Relaxed structures: F-43m BAs(111)B on Cmcm InVO4(010)

8 cells of BAs(111)B on 2 of InVO4(010), with [10-1] along [001]; the film is strained by −1.8% and −2.1% in the plane and +0.5% along its normal. The learned potential PET-MAD placed the film on the substrate, for up to three pairs of terminations. DFT then relaxed up to 6 Å on each side of the interface, with the rest of the substrate held and the rest of the film rigid, and the same atoms of each slab alone.

The interface (64 As, 64 B, 20 In, 80 O and 20 V atoms), relaxed in r2SCAN+rVV10:
248
Lattice="0 6.6208 0 -11.5021 0 0 0 0 56" pbc="T T F"
O -8.62 3.614 6.598
O -2.869 3.614 6.598
O -8.618 6.29 6.572
O -2.867 6.29 6.572
V -8.63 4.961 7.48
V -2.878 4.961 7.48
O -10.195 4.968 8.499
O -7.081 4.967 8.522
O -4.444 4.968 8.499
O -1.33 4.967 8.522
In -5.759 3.351 8.812
In -0.008 3.351 8.812
In -5.761 6.582 8.81
In -0.01 6.582 8.81
O -10.162 1.654 8.863
O -7.106 1.655 8.86
O -4.411 1.654 8.863
O -1.355 1.655 8.86
V -8.633 1.656 9.818
V -2.882 1.656 9.818
O -8.629 0.321 10.8
O -2.878 0.321 10.8
O -8.631 2.993 10.799
O -2.88 2.993 10.799
O -11.5 3.579 10.917
O -5.749 3.579 10.917
O -5.75 6.355 10.915
O 0.001 6.355 10.915
V -5.75 4.967 11.821
V 0.001 4.967 11.821
O -10.026 4.966 12.773
O -7.227 4.966 12.773
O -4.275 4.966 12.773
O -1.476 4.966 12.773
In -8.627 0 12.956
In -2.876 0 12.956
In -8.627 3.31 12.956
In -2.876 3.31 12.956
O -10.026 1.655 13.14
O -7.227 1.655 13.14
O -4.275 1.655 13.14
O -1.476 1.655 13.14
V -5.751 1.655 14.119
V 0 1.655 14.119
O -5.751 0.284 15.066
O 0 0.284 15.066
O -5.751 3.027 15.066
O 0 3.027 15.066
O -8.627 3.594 15.07
O -2.876 3.594 15.07
O -8.627 6.337 15.07
O -2.876 6.337 15.07
V -8.627 4.966 16.017
V -2.876 4.966 16.017
O -10.102 4.966 16.997
O -7.151 4.966 16.997
O -4.351 4.966 16.997
O -1.4 4.966 16.997
In -5.751 0 17.18
In 0 0 17.18
In -5.751 3.31 17.18
In 0 3.31 17.18
O -10.102 1.655 17.363
O -7.151 1.655 17.363
O -4.351 1.655 17.363
O -1.4 1.655 17.363
V -8.627 1.655 18.342
V -2.876 1.655 18.342
O -8.627 0.284 19.289
O -2.876 0.284 19.289
O -8.627 3.027 19.289
O -2.876 3.027 19.289
O -5.751 3.594 19.293
O 0 3.594 19.293
O -5.751 6.337 19.293
O 0 6.337 19.293
V -5.751 4.966 20.24
V 0 4.966 20.24
O -10.026 4.966 21.22
O -7.227 4.966 21.22
O -4.275 4.966 21.22
O -1.476 4.966 21.22
In -8.627 0 21.403
In -2.876 0 21.403
In -8.627 3.31 21.403
In -2.876 3.31 21.403
O -10.026 1.655 21.586
O -7.227 1.655 21.586
O -4.275 1.655 21.586
O -1.476 1.655 21.586
V -0.005 1.611 22.576
V -5.752 1.685 22.564
O -0.006 0.137 23.344
O -5.741 3.145 23.356
O -8.627 3.56 23.507
O -2.842 3.612 23.497
O -8.597 6.299 23.502
O -2.86 6.373 23.499
O -5.755 0.452 23.682
O -0.048 2.787 23.76
V -2.88 4.993 24.421
V -8.637 4.931 24.452
O -4.365 4.986 25.326
In -5.675 3.389 25.439
O -10.137 4.924 25.354
In -11.498 6.507 25.43
O -7.18 4.924 25.484
O -1.44 4.987 25.455
In -5.787 0.047 25.802
O -7.154 1.905 25.779
O -9.91 1.158 25.937
In -0.258 3.265 25.867
O -4.291 1.908 25.983
O -1.388 1.322 26.082
V -8.565 1.78 26.746
V -2.834 1.733 27.01
O -9.259 3.276 27.376
O -2.514 3.278 27.412
O -3.5 6.541 27.461
B -10.538 3.277 27.782
B -4.732 6.391 27.831
O -8.108 0.92 28.152
As -5.17 2.979 29.601
As -7.988 4.654 29.64
As -10.876 6.282 29.564
As -2.283 1.356 29.702
As -10.869 3.002 29.794
As -5.15 6.261 29.846
As -8.043 1.256 29.974
As -2.277 4.623 29.95
B -0.346 1.29 30.372
B -3.28 2.964 30.432
B -0.328 4.683 30.427
B -6.078 1.344 30.451
B -8.937 3.023 30.459
B -6.119 4.585 30.458
B -9.02 6.206 30.496
B -3.209 6.321 30.46
As -6.114 1.312 32.533
As -0.35 1.321 32.479
As -8.972 2.961 32.535
As -3.239 2.976 32.532
As -6.107 4.62 32.516
As -0.358 4.631 32.53
As -8.996 6.267 32.545
As -3.221 6.282 32.552
B -9.947 1.31 33.233
B -4.197 1.317 33.225
B -7.06 2.972 33.238
B -1.317 2.968 33.211
B -9.94 4.614 33.235
B -4.195 4.627 33.228
B -7.071 6.27 33.233
B -1.304 6.292 33.219
As -9.944 1.315 35.293
As -4.193 1.315 35.293
As -7.068 2.97 35.293
As -1.317 2.97 35.293
As -9.944 4.626 35.293
As -4.193 4.626 35.293
As -7.068 6.281 35.293
As -1.317 6.281 35.293
B -8.028 1.316 35.999
B -2.277 1.316 35.999
B -10.903 2.971 35.999
B -5.152 2.971 35.999
B -8.028 4.626 35.999
B -2.277 4.626 35.999
B -10.903 6.281 35.999
B -5.152 6.281 35.999
As -8.027 1.315 38.068
As -2.276 1.315 38.068
As -10.902 2.97 38.068
As -5.151 2.97 38.068
As -8.027 4.626 38.068
As -2.276 4.626 38.068
As -10.902 6.281 38.068
As -5.151 6.281 38.068
B -6.111 1.316 38.774
B -0.36 1.316 38.774
B -8.986 2.971 38.774
B -3.235 2.971 38.774
B -6.111 4.626 38.774
B -0.36 4.626 38.774
B -8.986 6.281 38.774
B -3.235 6.281 38.774
As -6.11 1.315 40.842
As -0.359 1.315 40.842
As -8.985 2.97 40.842
As -3.234 2.97 40.842
As -6.11 4.626 40.842
As -0.359 4.626 40.842
As -8.985 6.281 40.842
As -3.234 6.281 40.842
B -9.945 1.316 41.548
B -4.194 1.316 41.548
B -7.069 2.971 41.548
B -1.318 2.971 41.548
B -9.945 4.626 41.548
B -4.194 4.626 41.548
B -7.069 6.281 41.548
B -1.318 6.281 41.548
As -9.944 1.315 43.617
As -4.193 1.315 43.617
As -7.068 2.97 43.617
As -1.317 2.97 43.617
As -9.944 4.626 43.617
As -4.193 4.626 43.617
As -7.068 6.281 43.617
As -1.317 6.281 43.617
B -8.028 1.316 44.323
B -2.277 1.316 44.323
B -10.903 2.971 44.323
B -5.152 2.971 44.323
B -8.028 4.626 44.323
B -2.277 4.626 44.323
B -10.903 6.281 44.323
B -5.152 6.281 44.323
As -8.022 1.323 46.376
As -2.271 1.315 46.376
As -10.9 2.975 46.396
As -5.152 2.974 46.374
As -8.022 4.625 46.376
As -2.271 4.634 46.376
As -10.903 6.285 46.374
As -5.149 6.285 46.396
B -3.232 2.974 47.04
B -8.983 6.285 47.04
B -6.114 1.329 47.097
B -0.361 1.31 47.095
B -8.975 2.974 47.096
B -6.112 4.62 47.095
B -0.363 4.639 47.097
B -3.224 6.284 47.096
As -0.436 1.182 49.235
As -6.185 1.457 49.238
As -8.839 2.975 49.239
As -3.234 2.978 49.19
As -6.188 4.493 49.235
As -0.434 4.767 49.238
As -8.985 6.288 49.19
As -3.088 6.285 49.239
B -4.231 1.26 49.403
B -9.985 1.381 49.403
B -1.248 2.975 49.404
B -9.982 4.571 49.403
B -4.234 4.691 49.403
B -6.999 6.286 49.404

The strained slab of F-43m BAs(111)B alone (64 As and 64 B atoms), relaxed in r2SCAN+rVV10:
128
Lattice="0 6.6208 0 -11.5021 0 0 0 0 33.6" pbc="T T F"
B -0.35 1.306 6.596
B -6.101 4.617 6.596
As -8.018 1.306 7.061
As -2.267 4.616 7.061
As -2.247 1.306 7.346
As -10.902 2.946 7.346
As -5.152 2.976 7.346
As -7.998 4.616 7.346
As -10.902 6.287 7.346
As -5.151 6.257 7.345
B -6.199 1.306 7.987
B -8.928 2.878 7.987
B -3.178 3.045 7.988
B -0.448 4.616 7.988
B -3.177 6.188 7.987
B -8.928 6.355 7.987
B -0.35 1.306 8.329
B -6.101 4.617 8.328
As -6.105 1.306 10.091
As -8.977 2.959 10.091
As -3.226 2.963 10.091
As -0.354 4.617 10.091
As -8.977 6.274 10.091
As -3.226 6.27 10.091
As -0.351 1.306 10.275
As -6.102 4.617 10.275
B -9.911 1.306 10.846
B -4.187 1.306 10.81
B -7.075 2.939 10.846
B -1.324 2.984 10.846
B -9.938 4.617 10.81
B -4.16 4.617 10.846
B -1.325 6.249 10.846
B -7.075 6.295 10.846
As -9.938 1.307 12.905
As -4.187 1.307 12.905
As -7.063 2.962 12.905
As -1.312 2.962 12.905
As -9.938 4.617 12.905
As -4.187 4.617 12.905
As -7.063 6.273 12.905
As -1.312 6.273 12.905
B -8.023 1.307 13.611
B -2.272 1.307 13.611
B -10.898 2.963 13.611
B -5.147 2.963 13.611
B -8.023 4.618 13.611
B -2.272 4.618 13.611
B -10.898 6.273 13.611
B -5.147 6.273 13.611
As -8.021 1.307 15.68
As -2.27 1.307 15.68
As -10.897 2.962 15.68
As -5.146 2.962 15.68
As -8.021 4.617 15.68
As -2.27 4.617 15.68
As -10.897 6.273 15.68
As -5.146 6.273 15.68
B -6.106 1.307 16.386
B -0.354 1.307 16.386
B -8.981 2.963 16.386
B -3.23 2.963 16.386
B -6.106 4.618 16.386
B -0.354 4.618 16.386
B -8.981 6.273 16.386
B -3.23 6.273 16.386
As -6.104 1.307 18.454
As -0.353 1.307 18.454
As -8.98 2.962 18.454
As -3.229 2.962 18.454
As -6.104 4.617 18.454
As -0.353 4.617 18.454
As -8.98 6.273 18.454
As -3.229 6.273 18.454
B -9.94 1.307 19.16
B -4.189 1.307 19.16
B -7.064 2.963 19.16
B -1.313 2.963 19.16
B -9.94 4.618 19.16
B -4.189 4.618 19.16
B -7.064 6.273 19.16
B -1.313 6.273 19.16
As -9.938 1.307 21.229
As -4.187 1.307 21.229
As -7.063 2.962 21.229
As -1.312 2.962 21.229
As -9.938 4.617 21.229
As -4.187 4.617 21.229
As -7.063 6.273 21.229
As -1.312 6.273 21.229
B -8.023 1.307 21.935
B -2.272 1.307 21.935
B -10.898 2.963 21.935
B -5.147 2.963 21.935
B -8.023 4.618 21.935
B -2.272 4.618 21.935
B -10.898 6.273 21.935
B -5.147 6.273 21.935
As -8.017 1.315 23.987
As -2.266 1.307 23.988
As -10.895 2.967 24.008
As -5.146 2.966 23.986
As -8.017 4.617 23.988
As -2.265 4.626 23.987
As -10.897 6.276 23.986
As -5.144 6.277 24.008
B -6.108 1.32 24.709
B -0.356 1.302 24.707
B -8.969 2.965 24.708
B -3.227 2.966 24.652
B -6.107 4.612 24.707
B -0.357 4.631 24.709
B -8.978 6.276 24.652
B -3.218 6.276 24.708
As -0.431 1.174 26.847
As -6.18 1.449 26.85
As -3.228 2.97 26.801
As -6.182 4.484 26.847
As -0.429 4.759 26.85
As -8.98 6.28 26.801
As -8.834 2.967 26.851
As -3.083 6.277 26.851
B -4.225 1.252 27.014
B -9.979 1.373 27.015
B -1.242 2.967 27.015
B -9.976 4.563 27.014
B -4.229 4.683 27.015
B -6.993 6.277 27.015

The interface (64 As, 64 B, 20 In, 80 O and 20 V atoms), relaxed in r2SCAN+rVV10:
248
Lattice="0 6.6208 0 -11.5021 0 0 0 0 57.6" pbc="T T F"
O -8.62 3.614 6.879
O -2.869 3.614 6.879
O -8.618 6.29 6.853
O -2.867 6.29 6.853
V -8.63 4.961 7.761
V -2.878 4.961 7.761
O -10.195 4.968 8.78
O -7.081 4.967 8.803
O -4.444 4.968 8.78
O -1.33 4.967 8.803
O -10.162 1.654 9.143
O -7.106 1.655 9.141
O -4.411 1.654 9.143
O -1.355 1.655 9.141
In -5.759 3.351 9.093
In -0.008 3.351 9.093
In -5.761 6.582 9.091
In -0.01 6.582 9.091
V -8.633 1.656 10.099
V -2.882 1.656 10.099
O -8.629 0.321 11.081
O -2.878 0.321 11.081
O -8.631 2.993 11.08
O -2.88 2.993 11.08
O -11.5 3.579 11.197
O -5.749 3.579 11.197
O -5.75 6.355 11.196
O 0.001 6.355 11.196
V -5.75 4.967 12.102
V 0.001 4.967 12.102
O -10.026 4.966 13.054
O -7.227 4.966 13.054
O -4.275 4.966 13.054
O -1.476 4.966 13.054
In -8.627 0 13.237
In -2.876 0 13.237
In -8.627 3.31 13.237
In -2.876 3.31 13.237
O -10.026 1.655 13.421
O -7.227 1.655 13.421
O -4.275 1.655 13.421
O -1.476 1.655 13.421
V -5.751 1.655 14.4
V 0 1.655 14.4
O -5.751 0.284 15.347
O 0 0.284 15.347
O -5.751 3.027 15.347
O 0 3.027 15.347
O -8.627 3.594 15.351
O -2.876 3.594 15.351
O -8.627 6.337 15.351
O -2.876 6.337 15.351
V -8.627 4.966 16.298
V -2.876 4.966 16.298
O -10.102 4.966 17.277
O -7.151 4.966 17.277
O -4.351 4.966 17.277
O -1.4 4.966 17.277
In -5.751 0 17.46
In 0 0 17.46
In -5.751 3.31 17.46
In 0 3.31 17.46
O -10.102 1.655 17.644
O -7.151 1.655 17.644
O -4.351 1.655 17.644
O -1.4 1.655 17.644
V -8.627 1.655 18.623
V -2.876 1.655 18.623
O -8.627 0.284 19.57
O -2.876 0.284 19.57
O -8.627 3.027 19.57
O -2.876 3.027 19.57
O -5.751 3.594 19.574
O 0 3.594 19.574
O -5.751 6.337 19.574
O 0 6.337 19.574
V -5.751 4.966 20.521
V 0 4.966 20.521
O -10.026 4.966 21.5
O -7.227 4.966 21.5
O -4.275 4.966 21.5
O -1.476 4.966 21.5
In -8.627 0 21.684
In -2.876 0 21.684
In -8.627 3.31 21.684
In -2.876 3.31 21.684
O -10.026 1.655 21.867
O -7.227 1.655 21.867
O -4.275 1.655 21.867
O -1.476 1.655 21.867
V -11.491 1.658 22.846
V -5.762 1.66 22.847
O -11.434 0.276 23.76
O -5.813 0.284 23.771
O -11.436 3.044 23.764
O -5.817 3.053 23.754
O -8.621 3.604 23.81
O -2.869 3.585 23.837
O -8.627 6.326 23.795
O -2.866 6.313 23.808
V -8.617 4.972 24.739
V -2.863 4.964 24.768
O -4.432 1.673 25.638
O -1.294 1.648 25.665
O -10.097 4.978 25.73
O -7.131 4.989 25.714
O -4.373 4.993 25.708
O -1.35 4.987 25.702
In -11.465 3.324 25.898
In -5.769 3.333 25.885
In -11.456 6.607 25.904
In -5.758 6.617 25.922
O -10.072 1.634 26.032
O -7.156 1.626 26.044
V -2.867 1.851 26.39
V -8.616 1.881 26.985
O -2.846 3.239 27.18
O -8.613 3.583 27.478
O -2.921 0.551 27.551
O -8.644 0.861 28.204
As -0.09 6.252 28.743
As -0.153 2.875 28.767
As -5.742 2.986 28.756
As -5.871 6.181 28.761
As -8.621 4.346 29.104
As -2.854 1.041 29.264
B -0.92 1.213 29.739
B -6.694 4.527 29.706
B -5.948 1.256 29.889
B -4.328 2.211 29.934
B -0.259 4.549 29.888
B -10.121 5.48 29.863
B -4.411 0.15 30.022
B -10.165 3.511 30
As -6.775 1.244 31.807
As -1.029 1.224 31.818
As -6.795 4.535 31.792
As -1.024 4.551 31.823
As -9.697 6.139 31.818
As -3.952 2.831 31.867
As -9.75 2.905 31.896
As -4.004 6.207 31.923
B -10.64 1.201 32.537
B -7.785 2.888 32.496
B -2.007 2.882 32.506
B -4.907 4.509 32.547
B -7.759 6.194 32.488
B -2.032 6.196 32.506
B -4.923 1.231 32.671
B -10.662 4.547 32.661
As -10.653 1.224 34.626
As -4.902 1.224 34.626
As -7.778 2.879 34.626
As -2.027 2.879 34.626
As -10.653 4.535 34.626
As -4.902 4.535 34.626
As -7.778 6.19 34.626
As -2.027 6.19 34.626
B -8.738 1.225 35.332
B -2.986 1.225 35.332
B -5.862 2.88 35.332
B -0.111 2.88 35.332
B -8.738 4.535 35.332
B -2.986 4.535 35.332
B -5.862 6.19 35.332
B -0.111 6.19 35.332
As -8.736 1.224 37.401
As -2.985 1.224 37.401
As -5.861 2.879 37.401
As -0.11 2.879 37.401
As -8.736 4.535 37.401
As -2.985 4.535 37.401
As -5.861 6.19 37.401
As -0.11 6.19 37.401
B -6.821 1.225 38.107
B -1.069 1.225 38.107
B -9.696 2.88 38.107
B -3.945 2.88 38.107
B -6.821 4.535 38.107
B -1.069 4.535 38.107
B -9.696 6.19 38.107
B -3.945 6.19 38.107
As -6.819 1.224 40.175
As -1.068 1.224 40.175
As -9.695 2.879 40.175
As -3.944 2.879 40.175
As -6.819 4.535 40.175
As -1.068 4.535 40.175
As -9.695 6.19 40.175
As -3.944 6.19 40.175
B -10.655 1.225 40.881
B -4.904 1.225 40.881
B -7.779 2.88 40.881
B -2.028 2.88 40.881
B -10.655 4.535 40.881
B -4.904 4.535 40.881
B -7.779 6.19 40.881
B -2.028 6.19 40.881
As -10.653 1.224 42.95
As -4.902 1.224 42.95
As -7.778 2.879 42.95
As -2.027 2.879 42.95
As -10.653 4.535 42.95
As -4.902 4.535 42.95
As -7.778 6.19 42.95
As -2.027 6.19 42.95
B -8.738 1.225 43.656
B -2.986 1.225 43.656
B -5.862 2.88 43.656
B -0.111 2.88 43.656
B -8.738 4.535 43.656
B -2.986 4.535 43.656
B -5.862 6.19 43.656
B -0.111 6.19 43.656
As -8.71 1.228 45.732
As -2.985 1.228 45.684
As -5.872 2.862 45.731
As -0.121 2.906 45.731
As -8.736 4.538 45.684
As -2.959 4.538 45.732
As -5.872 6.216 45.731
As -0.12 6.172 45.731
B -1.065 1.228 46.346
B -9.696 2.879 46.347
B -3.945 2.885 46.348
B -6.816 4.538 46.346
B -9.697 6.196 46.348
B -3.945 6.19 46.347
B -6.818 1.229 46.584
B -1.067 4.54 46.584
As -1.089 1.233 48.406
As -9.681 2.903 48.408
As -3.934 2.872 48.409
As -6.84 4.543 48.406
As -9.685 6.183 48.409
As -3.93 6.214 48.408
B -10.656 1.233 48.738
B -4.905 4.543 48.738
As -6.817 1.233 48.947
As -1.066 4.543 48.947
B -4.728 1.231 49.292
B -2.114 2.742 49.29
B -7.863 3.035 49.292
B -10.479 4.542 49.292
B -7.865 6.052 49.29
B -2.112 6.346 49.292
As -2.983 1.235 50.746
As -8.734 4.545 50.746

The strained slab of F-43m BAs(111)B alone (64 As and 64 B atoms), relaxed in r2SCAN+rVV10:
128
Lattice="0 6.6208 0 -11.5021 0 0 0 0 35.84" pbc="T T F"
As -5.86 2.912 6.849
As -0.107 2.854 6.845
As -8.689 4.538 6.849
As -5.859 6.164 6.847
As -0.109 6.223 6.849
As -2.938 1.228 6.85
B -1.059 1.229 7.869
B -6.811 4.539 7.869
B -4.374 0.345 8.148
B -4.373 2.11 8.149
B -10.125 3.654 8.148
B -10.124 5.42 8.148
B -5.901 1.228 8.152
B -0.15 4.538 8.151
As -1.053 1.226 9.933
As -6.804 4.538 9.933
As -6.752 1.227 10.031
As -3.949 2.841 10.03
As -9.7 2.925 10.029
As -1 4.54 10.03
As -9.704 6.152 10.03
As -3.952 6.235 10.03
B -10.652 1.229 10.681
B -7.754 2.894 10.682
B -2.002 2.873 10.681
B -4.9 4.537 10.681
B -7.757 6.182 10.681
B -2.006 6.204 10.682
B -4.885 1.228 10.851
B -10.636 4.537 10.851
As -10.638 1.228 12.798
As -4.887 1.228 12.798
As -7.762 2.883 12.798
As -2.011 2.883 12.798
As -10.638 4.538 12.798
As -4.887 4.538 12.798
As -7.762 6.193 12.798
As -2.011 6.193 12.798
B -8.722 1.228 13.504
B -2.971 1.228 13.504
B -5.847 2.883 13.504
B -0.096 2.883 13.504
B -8.722 4.539 13.504
B -2.971 4.539 13.504
B -5.847 6.194 13.504
B -0.096 6.194 13.504
As -8.721 1.228 15.572
As -2.97 1.228 15.572
As -5.845 2.883 15.572
As -0.094 2.883 15.572
As -8.721 4.538 15.572
As -2.97 4.538 15.572
As -5.845 6.193 15.572
As -0.094 6.193 15.572
B -6.805 1.228 16.279
B -1.054 1.228 16.279
B -9.681 2.883 16.279
B -3.93 2.883 16.279
B -6.805 4.539 16.279
B -1.054 4.539 16.279
B -9.681 6.194 16.279
B -3.93 6.194 16.279
As -6.804 1.228 18.347
As -1.053 1.228 18.347
As -9.679 2.883 18.347
As -3.928 2.883 18.347
As -6.804 4.538 18.347
As -1.053 4.538 18.347
As -9.679 6.193 18.347
As -3.928 6.193 18.347
B -10.639 1.228 19.053
B -4.888 1.228 19.053
B -7.764 2.883 19.053
B -2.013 2.883 19.053
B -10.639 4.539 19.053
B -4.888 4.539 19.053
B -7.764 6.194 19.053
B -2.013 6.194 19.053
As -10.638 1.228 21.122
As -4.887 1.228 21.122
As -7.762 2.883 21.122
As -2.011 2.883 21.122
As -10.638 4.538 21.122
As -4.887 4.538 21.122
As -7.762 6.193 21.122
As -2.011 6.193 21.122
B -8.722 1.228 21.828
B -2.971 1.228 21.828
B -5.847 2.883 21.828
B -0.096 2.883 21.828
B -8.722 4.539 21.828
B -2.971 4.539 21.828
B -5.847 6.194 21.828
B -0.096 6.194 21.828
As -8.694 1.231 23.904
As -2.969 1.232 23.855
As -5.856 2.866 23.903
As -0.106 2.91 23.903
As -8.72 4.542 23.855
As -2.943 4.542 23.904
As -5.857 6.22 23.903
As -0.105 6.176 23.903
B -1.05 1.232 24.518
B -9.681 2.883 24.519
B -3.93 2.889 24.52
B -6.801 4.542 24.518
B -9.681 6.2 24.52
B -3.93 6.193 24.519
B -6.803 1.233 24.756
B -1.052 4.543 24.756
As -1.073 1.236 26.578
As -9.666 2.907 26.58
As -3.919 2.876 26.581
As -6.824 4.547 26.578
As -9.67 6.186 26.581
As -3.915 6.217 26.58
B -10.64 1.236 26.909
B -4.889 4.546 26.909
As -6.801 1.236 27.119
As -1.05 4.546 27.119
B -4.713 1.235 27.463
B -2.098 2.745 27.461
B -7.847 3.039 27.464
B -10.463 4.545 27.463
B -7.849 6.056 27.461
B -2.096 6.349 27.464
As -2.967 1.239 28.918
As -8.719 4.549 28.918
